Relaxed crystal structures

BeB2O4 (Pna21), relaxed in PBE0:
{"group": "Pna2_1", "cell": {"a": 8.733, "b": 4.208, "c": 5.319}, "sites": [["Be", "4a", 0.1654, 0.6739, 0.248], ["B", "4a", 0.0902, 0.1767, -0.0015], ["B", "4a", 0.3385, 0.1732, 0.2487], ["O", "4a", 0.1795, 0.2896, 0.2143], ["O", "4a", 0.1638, 0.3257, 0.7815], ["O", "4a", 0.1069, 0.8279, 0.9797], ["O", "4a", 0.9284, 0.258, 0.0164]]}

BeAlBO4 (Pc), relaxed in r2SCAN:
{"group": "Pn", "cell": {"a": 4.469, "b": 4.596, "c": 5.836, "beta": 90.03}, "sites": [["Be", "2a", 0.668, 0.3132, 0.25], ["B", "2a", 0.1686, 0.1858, 0.0001], ["Al", "2a", 0.1723, 0.6799, 0.2479], ["O", "2a", 0.3072, 0.3205, 0.2029], ["O", "2a", 0.2804, 0.3437, 0.7971], ["O", "2a", 0.8401, 0.2264, 0.0126], ["O", "2a", 0.2386, 0.8738, 0.9884]]}

KBe5Al4B11O28 (P2), relaxed in r2SCAN:
{"group": "P2", "cell": {"a": 7.299, "b": 7.306, "c": 7.324, "beta": 90.03}, "sites": [["K", "1a", 0, 0.0134, 0], ["Al", "2e", 0.3602, 0.361, 0.3577], ["Al", "2e", 0.3617, 0.638, 0.6396], ["Be", "2e", 0.7416, 0.7425, 0.742], ["Be", "2e", 0.7403, 0.2566, 0.2585], ["Be", "1c", 0.5, 0.2459, 0], ["B", "1c", 0.5, 0.7513, 0], ["B", "1b", 0, 0.2499, 0.5], ["B", "1b", 0, 0.7519, 0.5], ["B", "2e", 0.2472, 0.5003, 0.0052], ["B", "2e", 0.2491, -0.0003, 0.4974], ["B", "2e", 0.5069, -0.0009, 0.2506], ["B", "2e", -0.0017, 0.5021, 0.2488], ["O", "2e", 0.62, 0.6196, 0.6185], ["O", "2e", 0.6195, 0.3816, 0.3819], ["O", "2e", 0.3529, 0.3707, 0.106], ["O", "2e", 0.3643, 0.0979, 0.3633], ["O", "2e", 0.0968, 0.3649, 0.3638], ["O", "2e", 0.3616, 0.6382, 0.9027], ["O", "2e", 0.3631, 0.8968, 0.6295], ["O", "2e", 0.1, 0.6372, 0.6345], ["O", "2e", 0.1353, 0.1354, 0.5971], ["O", "2e", 0.1298, 0.6059, 0.1357], ["O", "2e", 0.6107, 0.1253, 0.1449], ["O", "2e", 0.1331, 0.8658, 0.3981], ["O", "2e", 0.1348, 0.402, 0.8645], ["O", "2e", 0.5972, 0.8639, 0.8627]]}
